Relaxed point defects in Cu2MgSiS4 (Pmn21)

Each is one defect in a periodic cell, named by the atoms that it adds and removes. Nearby atoms may have rearranged, and its site needn't be the most stable one. Unless it was free, the lattice is the bulk crystal's, which may come from another functional.

One interstitial Co atom (CoCu16Mg8S32Si8, charge +3, atomic moments summing to 3.8 μB), loosely relaxed in r2SCAN:
65
Lattice="7.5434 6.4059 -6.17 7.5434 -6.4059 -6.17 -7.5434 6.4059 -6.17" pbc="T T T"
S 7.529 4.469 -16.443
S 5.457 7.427 -16.267
Cu 5.64 5.266 -15.457
S 3.821 1.903 -13.343
S 11.314 1.952 -13.329
S 3.768 8.34 -13.335
S 5.917 5.442 -13.193
S 1.729 5.33 -13.082
S 7.566 2.323 -13.027
Mg 3.936 4.217 -12.637
Cu 1.903 1.13 -12.363
Cu 13.209 1.112 -12.383
Si 7.582 4.361 -12.393
Cu 5.731 1.129 -12.349
Cu 9.419 1.127 -12.342
Cu 1.87 7.533 -12.348
Cu 5.672 7.579 -12.341
Co 1.766 3.263 -10.986
S 7.528 4.469 -10.256
S 7.561 -1.948 -10.208
S -0.044 4.458 -10.24
S 5.519 1.027 -10.069
S 9.58 1.004 -10.056
S -2.022 7.419 -10.075
S 2.04 7.459 -10.066
S 5.486 7.479 -10.066
S 3.757 -2.291 -9.954
S 2.031 1.099 -10.027
S 3.746 4.059 -10.043
S 11.324 -2.33 -9.894
Cu 1.87 -1.198 -9.259
Cu 5.631 -1.153 -9.289
Si 3.845 2.024 -9.255
Si 11.29 2.038 -9.307
Mg 7.567 2.214 -9.343
Cu 1.9 5.292 -9.27
Cu 5.634 5.319 -9.305
Si 3.761 8.477 -9.296
Mg -0.004 8.627 -9.318
Cu 9.466 -1.152 -9.218
Mg -0.159 2.15 -9.176
Cu -1.973 5.267 -9.207
S 3.798 1.983 -7.136
S 1.757 -1.023 -6.99
S 5.772 -1 -7.013
S -5.816 5.376 -6.985
S 1.738 5.361 -6.977
S 5.806 5.354 -7.018
S 7.572 2.309 -6.88
S -1.708 5.355 -6.945
S 7.541 -4.09 -6.81
S 0.026 2.306 -6.78
Si 7.461 -2.015 -6.266
Mg 3.764 -2.213 -6.22
Cu 1.906 1.13 -6.18
Cu 5.712 1.163 -6.185
Mg -3.771 4.192 -6.249
Mg 3.779 4.241 -6.18
Si 0.021 4.361 -6.18
Si 7.539 4.354 -6.244
S 2.06 1.02 -3.898
S 3.758 -2.321 -3.763
Mg 0.022 2.185 -3.155
Cu 1.896 -1.141 -3.095
Si 3.789 2.009 -3.149

One interstitial Co atom (CoCu16Mg8S32Si8, charge +1, atomic moments summing to 1.9 μB), loosely relaxed in r2SCAN:
65
Lattice="7.5434 6.4059 -6.17 7.5434 -6.4059 -6.17 -7.5434 6.4059 -6.17" pbc="T T T"
S 7.516 4.446 -16.435
S 5.465 7.437 -16.24
Cu 5.624 5.272 -15.448
S 3.799 1.941 -13.336
S 11.306 1.952 -13.325
S 3.757 8.331 -13.329
S 5.894 5.426 -13.186
S 1.715 5.315 -13.08
S 7.553 2.314 -13.03
Mg 3.92 4.233 -12.532
Cu 1.92 1.047 -12.397
Cu 13.19 1.098 -12.351
Si 7.567 4.353 -12.396
Cu 5.702 1.139 -12.329
Cu 9.411 1.116 -12.328
Cu 1.859 7.507 -12.332
Cu 5.666 7.569 -12.321
Co 1.716 3.202 -11.16
S 7.509 4.451 -10.259
S 7.543 -1.962 -10.215
S -0.091 4.494 -10.228
S 5.501 1.034 -10.056
S -2.052 7.426 -10.061
S 2.037 7.447 -10.055
S 5.486 7.476 -10.053
S 9.571 1.004 -10.048
S 2.032 1.08 -10.042
S 3.735 4.066 -10.007
S 3.743 -2.3 -9.943
S 11.305 -2.322 -9.918
Cu 1.852 -1.177 -9.251
Cu 5.62 -1.145 -9.279
Si 3.807 2.039 -9.261
Si 11.285 2.035 -9.294
Mg 7.551 2.205 -9.324
Cu 1.88 5.276 -9.253
Cu 5.617 5.313 -9.283
Si 3.753 8.474 -9.29
Mg -0.011 8.608 -9.32
Cu 9.444 -1.156 -9.198
Mg -0.108 2.214 -9.239
Cu -2.023 5.285 -9.171
S 3.776 1.969 -7.138
S 1.746 -1.034 -6.979
S 5.767 -1.019 -7.008
S -5.828 5.325 -6.995
S 5.802 5.345 -7.002
S 1.717 5.358 -6.971
S 7.547 2.287 -6.864
S -1.734 5.36 -6.924
S 7.523 -4.103 -6.796
S 0.007 2.308 -6.813
Mg 3.76 -2.215 -6.222
Si 7.453 -2.033 -6.215
Cu 1.878 1.124 -6.161
Cu 5.676 1.133 -6.164
Mg -3.778 4.168 -6.229
Mg 3.761 4.221 -6.204
Si 0.002 4.347 -6.184
Si 7.522 4.324 -6.228
S 2.04 1.027 -3.883
S 3.735 -2.33 -3.766
Cu 1.871 -1.146 -3.103
Si 3.769 2.036 -3.14
Mg 0.006 2.194 -3.123

One interstitial Co atom (CoCu16Mg8S32Si8, charge -1), relaxed in r2SCAN:
65
Lattice="7.5434 6.4059 -6.17 7.5434 -6.4059 -6.17 -7.5434 6.4059 -6.17" pbc="T T T"
S 7.5 4.4 -16.422
S 5.441 7.433 -16.247
Cu 5.61 5.26 -15.422
S 3.767 1.939 -13.396
S 11.299 1.966 -13.353
S 3.758 8.391 -13.354
S 1.737 5.373 -13.221
S 5.739 5.31 -13.134
S 7.517 2.301 -13.033
Cu 5.64 1.119 -12.359
Cu 9.395 1.153 -12.351
Si 7.499 4.343 -12.393
Cu 1.867 7.523 -12.374
Cu 5.642 7.497 -12.396
Cu 1.847 1.235 -12.312
Cu 13.216 1.168 -12.348
Mg 3.648 4.101 -12.24
S 7.541 -1.908 -10.256
Co 2.142 3.061 -10.262
S 0.123 4.398 -10.324
S 7.575 4.447 -10.254
S 1.825 0.913 -10.078
S 5.445 1.037 -10.09
S 9.552 1.07 -10.075
S -2.01 7.401 -10.086
S 2.052 7.471 -10.092
S 5.518 7.55 -10.111
S 3.755 -2.282 -9.954
S 11.327 -2.337 -10.037
S 3.956 4.307 -9.822
Cu 5.627 -1.113 -9.266
Cu 9.49 -1.131 -9.317
Si 3.73 2.114 -9.325
Si 11.282 2.07 -9.323
Mg -0.086 2.152 -9.262
Mg 7.464 2.194 -9.345
Cu -1.799 5.206 -9.288
Si 3.77 8.492 -9.322
Mg -0.001 8.579 -9.32
Cu 1.856 -1.232 -9.224
Cu 1.973 5.338 -9.209
Cu 5.844 5.493 -9.209
S 3.808 1.892 -7.172
S 7.511 -4.092 -6.961
S 1.689 -1.059 -6.976
S 5.823 -1.04 -6.997
S -5.824 5.396 -6.984
S -1.723 5.352 -7.01
S 1.711 5.382 -6.955
S 5.839 5.394 -6.952
S 7.555 2.322 -6.889
S -0.013 2.301 -6.815
Mg 3.774 4.158 -6.357
Mg 3.771 -2.186 -6.261
Si 7.571 -2.071 -6.28
Cu 1.886 1.125 -6.211
Cu 5.714 1.123 -6.18
Mg -3.789 4.234 -6.246
Si -0.008 4.351 -6.216
Si 7.554 4.354 -6.22
S 2.069 1.023 -3.933
S 3.808 -2.299 -3.797
Si 3.8 2.041 -3.18
Mg 0.046 2.239 -3.224
Cu 1.938 -1.133 -3.092

One interstitial Co atom (CoCu16Mg8S32Si8, atomic moments summing to 1.1 μB), relaxed in r2SCAN:
65
Lattice="7.5434 6.4059 -6.17 7.5434 -6.4059 -6.17 -7.5434 6.4059 -6.17" pbc="T T T"
S 7.502 4.412 -16.427
S 5.411 7.416 -16.272
Cu 5.615 5.26 -15.433
S 3.758 1.947 -13.358
S 11.301 1.961 -13.358
S 3.758 8.376 -13.358
S 1.735 5.371 -13.194
S 5.809 5.356 -13.158
S 7.526 2.305 -13.032
Cu 5.653 1.121 -12.37
Cu 9.401 1.135 -12.364
Cu 13.212 1.159 -12.367
Mg 3.756 4.188 -12.376
Si 7.532 4.343 -12.388
Cu 1.862 7.533 -12.376
Cu 5.655 7.529 -12.387
Cu 1.844 1.201 -12.265
S 7.546 -1.912 -10.265
Co 2.152 3.041 -10.269
S 0.075 4.398 -10.308
S 7.574 4.444 -10.25
S 5.46 1.028 -10.101
S 9.544 1.054 -10.084
S -2.034 7.413 -10.073
S 2.043 7.49 -10.098
S 5.512 7.538 -10.107
S 3.764 -2.284 -9.964
S 11.317 -2.335 -9.985
S 1.837 0.905 -10.025
S 3.949 4.289 -9.903
Cu 5.634 -1.127 -9.268
Cu 9.474 -1.131 -9.295
Mg -0.163 2.137 -9.266
Si 3.78 2.088 -9.315
Si 11.266 2.061 -9.325
Mg 7.486 2.193 -9.342
Cu -1.851 5.225 -9.275
Cu 1.958 5.35 -9.273
Si 3.77 8.494 -9.322
Mg -0.015 8.592 -9.317
Cu 1.861 -1.275 -9.211
Cu 5.84 5.476 -9.214
S 3.8 1.924 -7.176
S 1.719 -1.056 -6.969
S 5.82 -1.031 -6.994
S -5.824 5.395 -6.973
S -1.716 5.355 -7.005
S 1.725 5.367 -6.99
S 5.822 5.383 -6.961
S 7.523 -4.09 -6.932
S 7.549 2.323 -6.887
S 0.002 2.304 -6.833
Mg 3.78 -2.201 -6.251
Si 7.554 -2.06 -6.282
Mg -3.78 4.219 -6.259
Mg 3.772 4.175 -6.28
Cu 1.889 1.127 -6.201
Cu 5.701 1.135 -6.173
Si 0.003 4.352 -6.226
Si 7.546 4.354 -6.224
S 2.056 1.027 -3.921
S 3.79 -2.306 -3.791
Si 3.777 2.037 -3.154
Mg 0.034 2.241 -3.21
Cu 1.931 -1.126 -3.081

One interstitial Co atom (CoCu16Mg8S32Si8, charge +2, atomic moments summing to 2.9 μB), loosely relaxed in r2SCAN:
65
Lattice="7.5434 6.4059 -6.17 7.5434 -6.4059 -6.17 -7.5434 6.4059 -6.17" pbc="T T T"
S 7.532 4.484 -16.449
S 5.461 7.445 -16.268
Cu 5.644 5.292 -15.452
S 3.821 1.931 -13.345
S 11.32 1.97 -13.33
S 3.772 8.351 -13.336
S 5.923 5.459 -13.191
S 1.729 5.346 -13.071
S 7.568 2.334 -13.031
Mg 3.941 4.244 -12.65
Cu 1.912 1.135 -12.363
Cu 13.214 1.12 -12.38
Si 7.587 4.373 -12.403
Cu 5.725 1.142 -12.34
Cu 9.424 1.135 -12.336
Cu 1.875 7.543 -12.332
Cu 5.674 7.592 -12.329
Co 1.766 3.288 -11.027
S 7.528 4.473 -10.261
S 7.563 -1.928 -10.212
S -0.049 4.464 -10.237
S 5.518 1.045 -10.067
S 9.581 1.02 -10.054
S 3.742 4.072 -10.052
S -2.022 7.44 -10.072
S 2.04 7.474 -10.059
S 5.487 7.494 -10.065
S 3.756 -2.277 -9.952
S 2.03 1.118 -10.032
S 11.325 -2.314 -9.898
Cu 1.871 -1.148 -9.262
Cu 5.633 -1.13 -9.279
Si 3.843 2.038 -9.251
Si 11.293 2.047 -9.299
Mg 7.569 2.222 -9.329
Cu 1.897 5.297 -9.272
Cu 5.637 5.33 -9.307
Si 3.763 8.497 -9.292
Mg -0.001 8.651 -9.32
Cu 9.467 -1.129 -9.2
Mg -0.15 2.157 -9.17
Cu -1.986 5.29 -9.206
S 3.798 1.999 -7.139
S 1.764 -1.01 -6.988
S 5.771 -0.991 -7.007
S -5.808 5.383 -6.987
S 1.736 5.377 -6.977
S 5.808 5.365 -7.02
S 7.573 2.323 -6.873
S -1.705 5.371 -6.945
S 7.546 -4.078 -6.818
S 0.032 2.321 -6.78
Si 7.46 -2.005 -6.267
Mg 3.762 -2.202 -6.226
Cu 1.912 1.137 -6.164
Cu 5.707 1.169 -6.172
Mg -3.763 4.192 -6.241
Mg 3.778 4.251 -6.181
Si 0.022 4.367 -6.179
Si 7.543 4.361 -6.243
S 2.059 1.038 -3.893
S 3.755 -2.311 -3.767
Mg 0.02 2.211 -3.167
Cu 1.892 -1.125 -3.097
Si 3.787 2.035 -3.148

One interstitial Fe atom (Cu16FeMg8S32Si8, charge +2, atomic moments summing to 3.8 μB), loosely relaxed in r2SCAN:
65
Lattice="7.5434 6.4059 -6.17 7.5434 -6.4059 -6.17 -7.5434 6.4059 -6.17" pbc="T T T"
S 7.538 4.481 -16.44
S 5.45 7.44 -16.267
Cu 5.647 5.291 -15.449
S 3.798 1.966 -13.312
S 11.31 1.963 -13.328
S 3.769 8.336 -13.333
S 5.969 5.49 -13.2
S 1.729 5.316 -13.064
S 7.559 2.343 -13.026
Mg 4.003 4.293 -12.644
Cu 1.899 1.09 -12.361
Cu 13.193 1.098 -12.374
Si 7.611 4.38 -12.394
Cu 9.413 1.137 -12.33
Cu 5.713 1.157 -12.329
Cu 1.873 7.53 -12.329
Cu 5.679 7.611 -12.319
Fe 1.79 3.311 -11.169
S 7.543 4.475 -10.256
S 7.559 -1.918 -10.206
S -0.065 4.445 -10.22
S 5.502 1.048 -10.057
S 2.032 7.464 -10.055
S 5.483 7.489 -10.06
S 9.569 1.022 -10.048
S 2.015 1.131 -10.029
S 3.765 4.093 -10.041
S -2.036 7.448 -10.047
S 3.756 -2.286 -9.948
S 11.325 -2.305 -9.887
Cu 1.879 -1.145 -9.255
Cu 5.626 -1.125 -9.27
Si 11.284 2.048 -9.297
Mg 7.556 2.227 -9.323
Cu 1.892 5.278 -9.272
Cu 5.658 5.336 -9.293
Si 3.757 8.489 -9.29
Mg -0.003 8.647 -9.313
Cu 9.466 -1.127 -9.194
Si 3.832 2.059 -9.248
Mg -0.168 2.154 -9.159
Cu -1.989 5.299 -9.183
S 3.788 2.005 -7.135
S 1.787 -1.007 -6.981
S 5.766 -0.985 -6.995
S -5.802 5.358 -6.983
S 1.738 5.379 -6.975
S 5.817 5.352 -7.013
S 7.565 2.307 -6.863
S -1.71 5.382 -6.931
S 7.515 -4.091 -6.832
S 0.035 2.333 -6.77
Si 7.44 -2.019 -6.258
Mg 3.768 -2.215 -6.214
Cu 5.691 1.173 -6.151
Mg -3.753 4.177 -6.235
Mg 3.779 4.253 -6.174
Si 7.545 4.347 -6.231
Si 0.021 4.381 -6.174
Cu 1.911 1.14 -6.148
S 2.055 1.041 -3.873
S 3.762 -2.314 -3.759
Mg 0.008 2.215 -3.178
Cu 1.901 -1.126 -3.088
Si 3.774 2.047 -3.128

One interstitial Fe atom (Cu16FeMg8S32Si8, charge +4, atomic moments summing to 3.8 μB), loosely relaxed in r2SCAN:
65
Lattice="7.5434 6.4059 -6.17 7.5434 -6.4059 -6.17 -7.5434 6.4059 -6.17" pbc="T T T"
S 7.546 4.463 -16.441
S 5.446 7.416 -16.275
Cu 5.654 5.259 -15.467
S 3.801 1.934 -13.31
S 11.303 1.937 -13.321
S 3.764 8.318 -13.334
S 5.967 5.474 -13.206
S 1.724 5.293 -13.069
S 7.564 2.335 -13.034
Mg 4.006 4.265 -12.64
Cu 1.883 1.088 -12.387
Cu 13.196 1.089 -12.384
Si 7.616 4.374 -12.395
Cu 9.401 1.128 -12.342
Cu 5.726 1.152 -12.347
Cu 1.87 7.524 -12.345
Cu 5.667 7.599 -12.325
Fe 1.807 3.287 -11.147
S 7.551 4.472 -10.26
S 7.552 -1.938 -10.201
S -0.063 4.433 -10.231
S 5.498 1.033 -10.069
S 9.567 0.996 -10.054
S -2.034 7.422 -10.058
S 2.036 7.442 -10.061
S 5.477 7.468 -10.06
S 2.019 1.121 -10.036
S 3.77 4.088 -10.033
S 3.756 -2.301 -9.948
S 11.33 -2.32 -9.878
Cu 1.887 -1.184 -9.269
Cu 5.616 -1.146 -9.293
Si 11.28 2.027 -9.313
Si 3.835 2.052 -9.259
Mg 7.555 2.218 -9.346
Cu 1.883 5.263 -9.275
Cu 5.662 5.315 -9.304
Si 3.752 8.461 -9.287
Mg -0.003 8.614 -9.319
Cu 9.463 -1.163 -9.216
Mg -0.175 2.143 -9.171
Cu -1.98 5.273 -9.19
S 3.793 1.994 -7.132
S 1.792 -1.012 -6.989
S 5.764 -0.998 -7.003
S 5.819 5.339 -7.022
S -5.803 5.353 -6.993
S 1.736 5.363 -6.98
S 7.57 2.292 -6.868
S -1.713 5.369 -6.935
S 7.506 -4.106 -6.836
S 0.022 2.316 -6.764
Si 7.433 -2.036 -6.259
Mg 3.768 -2.231 -6.206
Cu 1.906 1.151 -6.17
Cu 5.702 1.177 -6.171
Mg -3.758 4.178 -6.248
Mg 3.78 4.257 -6.176
Si 7.548 4.348 -6.244
Si 0.018 4.381 -6.178
S 2.059 1.026 -3.883
S 3.763 -2.33 -3.753
Mg 0.009 2.184 -3.171
Cu 1.91 -1.143 -3.103
Si 3.783 2.015 -3.128

One interstitial Fe atom (Cu16FeMg8S32Si8, atomic moments summing to 2 μB), relaxed in r2SCAN:
65
Lattice="7.5434 6.4059 -6.17 7.5434 -6.4059 -6.17 -7.5434 6.4059 -6.17" pbc="T T T"
S 7.536 4.486 -16.444
S 5.484 7.426 -16.241
Cu 5.625 5.258 -15.434
S 3.776 1.907 -13.372
S 11.321 2.002 -13.312
S 3.756 8.329 -13.34
S 1.709 5.323 -13.179
S 5.811 5.338 -13.158
S 7.545 2.291 -13.013
Mg 3.758 4.148 -12.471
Cu 1.873 1.105 -12.358
Cu 5.674 1.104 -12.359
Cu 9.432 1.099 -12.374
Cu 13.197 1.105 -12.351
Si 7.538 4.331 -12.383
Cu 1.863 7.498 -12.328
Cu 5.649 7.517 -12.289
Fe 3.841 6.743 -10.491
S 7.531 -1.901 -10.285
S -0.028 4.394 -10.257
S 7.543 4.429 -10.25
S 2.052 1.031 -10.082
S 9.589 1.022 -10.085
S 5.486 1.054 -10.083
S -2.026 7.43 -10.095
S 1.793 7.443 -10.064
S 11.316 -2.334 -9.959
S 3.769 4.13 -9.996
S 5.82 7.541 -9.995
S 3.763 -2.272 -9.93
Cu 9.451 -1.155 -9.282
Cu 1.889 -1.132 -9.254
Cu 5.632 -1.11 -9.266
Si 11.307 2.044 -9.317
Si 3.763 2.062 -9.326
Mg -0.008 2.157 -9.335
Mg 7.546 2.182 -9.345
Cu -1.904 5.265 -9.273
Cu 1.885 5.271 -9.312
Cu 5.636 5.315 -9.285
Si 3.874 8.505 -9.279
Mg -0.099 8.69 -9.281
S 3.769 1.953 -7.188
S 5.821 -1.05 -6.989
S 1.706 -1.047 -6.982
S -5.813 5.342 -6.987
S -1.74 5.342 -6.996
S 1.727 5.339 -7.011
S 5.81 5.351 -6.998
S -0.016 2.296 -6.877
S 7.539 2.306 -6.894
S 7.539 -4.124 -6.845
Mg 3.77 4.193 -6.251
Mg 3.765 -2.171 -6.22
Si 7.53 -2.086 -6.218
Cu 1.86 1.135 -6.21
Cu 5.679 1.13 -6.206
Mg -3.774 4.163 -6.215
Si -0.005 4.34 -6.25
Si 7.538 4.339 -6.242
S 2.09 1.008 -3.936
S 3.765 -2.315 -3.769
Si 3.797 2.023 -3.169
Cu 1.893 -1.145 -3.093
Mg 0.239 2.33 -3.097

One interstitial Fe atom (Cu16FeMg8S32Si8, charge -2, atomic moments summing to 1.9 μB), loosely relaxed in r2SCAN:
65
Lattice="7.5434 6.4059 -6.17 7.5434 -6.4059 -6.17 -7.5434 6.4059 -6.17" pbc="T T T"
S 7.495 4.384 -16.425
S 5.396 7.439 -16.255
Cu 5.612 5.269 -15.437
S 3.747 1.938 -13.406
S 11.277 1.989 -13.354
S 3.751 8.397 -13.371
S 1.817 5.444 -13.286
S 7.506 2.311 -13.066
S 5.79 5.341 -13.15
Cu 1.78 1.149 -12.372
Cu 5.632 1.148 -12.366
Cu 9.377 1.167 -12.379
Si 7.533 4.346 -12.41
Cu 1.859 7.545 -12.363
Cu 5.635 7.522 -12.393
Cu 13.193 1.176 -12.343
Mg 3.714 4.178 -12.325
Si 1.002 3.838 -12.063
Fe 2.229 2.949 -10.386
S 7.479 -1.868 -10.262
S 7.559 4.414 -10.266
S -0.042 4.481 -10.209
S 1.59 0.873 -10.115
S 5.504 1.027 -10.094
S 9.529 1.068 -10.101
S -2.053 7.421 -10.1
S 2.05 7.453 -10.084
S 5.51 7.56 -10.108
S 3.736 -2.29 -9.987
S 11.317 -2.32 -10.027
S 3.95 4.339 -9.813
Cu 9.451 -1.137 -9.359
Mg -0.019 8.556 -9.355
Si 11.243 2.081 -9.341
Mg -0.198 2.246 -9.251
Si 3.9 2.164 -9.267
Mg 7.496 2.17 -9.291
Cu -1.986 5.264 -9.261
Si 3.753 8.5 -9.315
Cu 1.878 -1.201 -9.237
Cu 1.877 5.261 -9.233
Cu 5.873 5.497 -9.216
Cu 5.531 -1.107 -9.14
S 3.809 1.957 -7.144
S 7.452 -4.091 -6.995
S 1.712 -1.057 -6.978
S 5.868 -1.068 -6.963
S -5.82 5.338 -7.008
S -1.743 5.374 -6.996
S 1.709 5.387 -6.951
S 5.84 5.402 -6.956
S 7.513 2.305 -6.853
S -0.016 2.321 -6.813
Mg 3.893 -2.1 -6.332
Mg -3.786 4.221 -6.258
Mg 3.779 4.204 -6.317
Cu 5.666 1.014 -6.209
Cu 1.886 1.128 -6.228
Si 7.546 4.337 -6.222
Si -0.018 4.371 -6.204
S 2.039 1.053 -3.943
S 3.731 -2.302 -3.832
Si 3.785 2.051 -3.184
Mg 0.032 2.301 -3.205
Cu 1.892 -1.109 -3.112

One interstitial Fe atom (Cu16FeMg8S32Si8, charge -4, atomic moments summing to 3.5 μB), loosely relaxed in r2SCAN:
65
Lattice="7.5434 6.4059 -6.17 7.5434 -6.4059 -6.17 -7.5434 6.4059 -6.17" pbc="T T T"
S 7.555 4.4 -16.401
S 5.41 7.475 -16.24
Cu 5.646 5.278 -15.466
S 3.782 1.949 -13.407
S 11.296 1.977 -13.394
S 3.739 8.378 -13.387
S 5.805 5.346 -13.175
S 1.865 5.367 -13.237
S 7.566 2.353 -13.116
Cu 5.704 1.162 -12.412
Cu 9.4 1.171 -12.374
Si 7.559 4.378 -12.419
Cu 1.852 7.491 -12.374
Cu 5.636 7.516 -12.384
Cu 1.804 1.162 -12.339
Cu 13.195 1.189 -12.329
Mg 3.802 4.16 -12.262
Si 0.024 10.728 -12.336
Si 1.048 3.746 -12.005
S 7.513 -1.9 -10.258
S 7.564 4.484 -10.268
S -0.118 4.637 -10.329
S 5.89 1.026 -10.183
Fe 2.375 2.841 -10.244
S 11.332 -2.288 -10.069
S 1.13 0.966 -10.119
S 9.505 1.063 -10.091
S -2.054 7.432 -10.098
S 2.005 7.407 -10.087
S 5.546 7.493 -10.097
S 3.873 4.448 -9.86
Si 3.798 1.172 -9.356
Si 11.226 2.051 -9.366
Si 3.749 8.41 -9.376
Mg -0.011 8.575 -9.393
Cu 9.458 -1.156 -9.325
Cu -2.076 5.268 -9.262
Mg 7.578 2.288 -9.228
Mg -0.354 2.529 -9.204
Cu 1.805 5.181 -9.246
Cu 5.784 5.401 -9.177
Cu 2.406 -0.716 -9.118
Cu 4.881 -0.84 -8.954
S 3.78 1.995 -7.213
S 7.445 -4.088 -7.006
S 5.869 -1.055 -7.003
S 1.735 -1.015 -6.956
S -5.797 5.345 -6.978
S -1.707 5.349 -7.017
S 1.699 5.397 -6.959
S 5.887 5.411 -6.928
S -0.011 2.312 -6.811
S 7.506 2.294 -6.804
Mg 3.891 -2.089 -6.39
Mg 3.799 4.2 -6.425
Mg -3.751 4.207 -6.304
Cu 5.541 1.005 -6.198
Cu 1.952 1.161 -6.188
Si 0.014 4.343 -6.167
S 3.691 -2.32 -3.86
S 2.039 1.081 -3.905
S -3.841 3.977 -3.918
Si 3.798 2.094 -3.193
Mg 0.013 2.299 -3.211
Cu 1.907 -1.077 -3.081

One interstitial Fe atom (Cu16FeMg8S32Si8, charge -3, atomic moments summing to 1.1 μB), relaxed in r2SCAN:
65
Lattice="7.5434 6.4059 -6.17 7.5434 -6.4059 -6.17 -7.5434 6.4059 -6.17" pbc="T T T"
S 7.499 4.32 -16.422
S 5.523 7.515 -16.22
Cu 5.647 5.318 -15.468
S 3.751 1.951 -13.398
S 11.307 1.96 -13.355
S 3.769 8.377 -13.366
S 5.806 5.341 -13.168
S 1.78 5.383 -13.214
S 7.523 2.301 -13.078
Cu 1.787 1.067 -12.525
Cu 9.395 1.153 -12.382
Si 7.543 4.34 -12.431
Cu 5.673 7.527 -12.397
Cu 5.642 1.168 -12.321
Cu 13.232 1.168 -12.321
Mg 3.733 4.195 -12.338
Cu 1.89 7.496 -12.342
Si 1.008 3.777 -11.874
Fe 2.427 2.77 -10.505
S 7.488 -1.893 -10.265
S 1.511 0.78 -10.299
S 7.561 4.406 -10.285
S -0.172 4.728 -10.243
S 9.602 1.036 -10.102
S -2.068 7.447 -10.07
S 2.106 7.385 -10.068
S 5.548 7.541 -10.111
S 3.732 -2.315 -9.983
S 11.314 -2.275 -10.009
S 5.63 1.033 -10.038
S 3.967 4.263 -9.82
Mg 0.042 2.451 -9.385
Mg 0.029 8.482 -9.374
Cu 1.894 -1.168 -9.266
Cu 9.428 -1.15 -9.292
Si 11.312 2.068 -9.339
Mg 7.602 2.172 -9.276
Si 3.778 8.472 -9.322
Cu 5.509 -1.102 -9.157
Si 3.948 2.111 -9.199
Cu 1.839 4.977 -9.231
Cu -2.105 5.309 -9.191
Cu 5.859 5.463 -9.225
S 3.854 1.956 -7.062
S -5.82 5.264 -7.058
S 7.46 -4.072 -6.978
S 1.712 -1.05 -7
S 5.813 -1.07 -6.978
S -1.759 5.38 -6.952
S 1.702 5.374 -6.962
S 5.856 5.385 -6.952
S -0.01 2.331 -6.891
S 7.538 2.264 -6.841
Mg 3.869 -2.125 -6.342
Mg 3.779 4.217 -6.306
Cu 5.706 0.997 -6.162
Cu 1.876 1.145 -6.243
Mg -3.788 4.197 -6.245
Si 7.551 4.298 -6.216
Si -0.018 4.353 -6.207
S 2.036 1.077 -3.949
S 3.714 -2.317 -3.843
Cu 1.889 -1.103 -3.157
Si 3.782 2.089 -3.18
Mg 0.04 2.301 -3.164

One interstitial Fe atom (Cu16FeMg8S32Si8, charge -1, atomic moments summing to 1.2 μB), loosely relaxed in r2SCAN:
65
Lattice="7.5434 6.4059 -6.17 7.5434 -6.4059 -6.17 -7.5434 6.4059 -6.17" pbc="T T T"
S 7.546 4.478 -16.446
S 5.495 7.441 -16.263
Cu 5.631 5.269 -15.463
S 3.774 1.971 -13.359
S 3.774 8.314 -13.361
S 11.316 2.02 -13.318
S 1.707 5.335 -13.191
S 5.84 5.335 -13.191
S 7.542 2.286 -13.019
Cu 1.886 1.106 -12.361
Cu 5.659 1.102 -12.359
Cu 9.44 1.112 -12.378
Cu 13.191 1.11 -12.377
Mg 3.773 4.234 -12.428
Si 7.547 4.325 -12.39
Cu 1.918 7.485 -12.275
Cu 5.628 7.483 -12.272
Fe 3.773 6.701 -10.405
S 7.544 -1.929 -10.276
S -0.008 4.411 -10.257
S 7.557 4.413 -10.257
S 2.054 1.034 -10.082
S 5.496 1.034 -10.08
S 9.597 1.034 -10.093
S -2.061 7.437 -10.092
S 11.317 -2.319 -9.982
S 3.773 4.14 -9.975
S 1.767 7.473 -10.016
S 5.779 7.474 -10.012
S 3.773 -2.261 -9.912
Si 3.775 2.082 -9.351
Cu 1.894 -1.13 -9.263
Cu 5.651 -1.131 -9.263
Cu 9.458 -1.14 -9.293
Si 11.318 2.062 -9.328
Mg 0.005 2.173 -9.339
Mg 7.546 2.174 -9.34
Cu -1.893 5.27 -9.271
Cu 1.905 5.282 -9.282
Cu 5.643 5.279 -9.286
Si 3.775 8.474 -9.317
Mg -0.127 8.677 -9.287
S 3.775 1.951 -7.201
S 1.713 -1.045 -6.986
S 5.833 -1.044 -6.986
S -5.793 5.334 -6.986
S -1.749 5.333 -6.987
S 1.718 5.343 -6.998
S 5.828 5.343 -7
S -0.025 2.292 -6.882
S 7.572 2.293 -6.884
S 7.546 -4.121 -6.849
Mg 3.773 4.194 -6.281
Mg 3.773 -2.169 -6.239
Si 7.543 -2.081 -6.221
Cu 1.861 1.143 -6.209
Cu 5.688 1.141 -6.206
Mg -3.771 4.117 -6.181
Si -0.006 4.331 -6.242
Si 7.552 4.33 -6.243
S 2.066 1.029 -3.924
S 3.774 -2.295 -3.789
Si 3.774 2.047 -3.161
Cu 1.899 -1.136 -3.097
Mg 0.135 2.27 -3.117
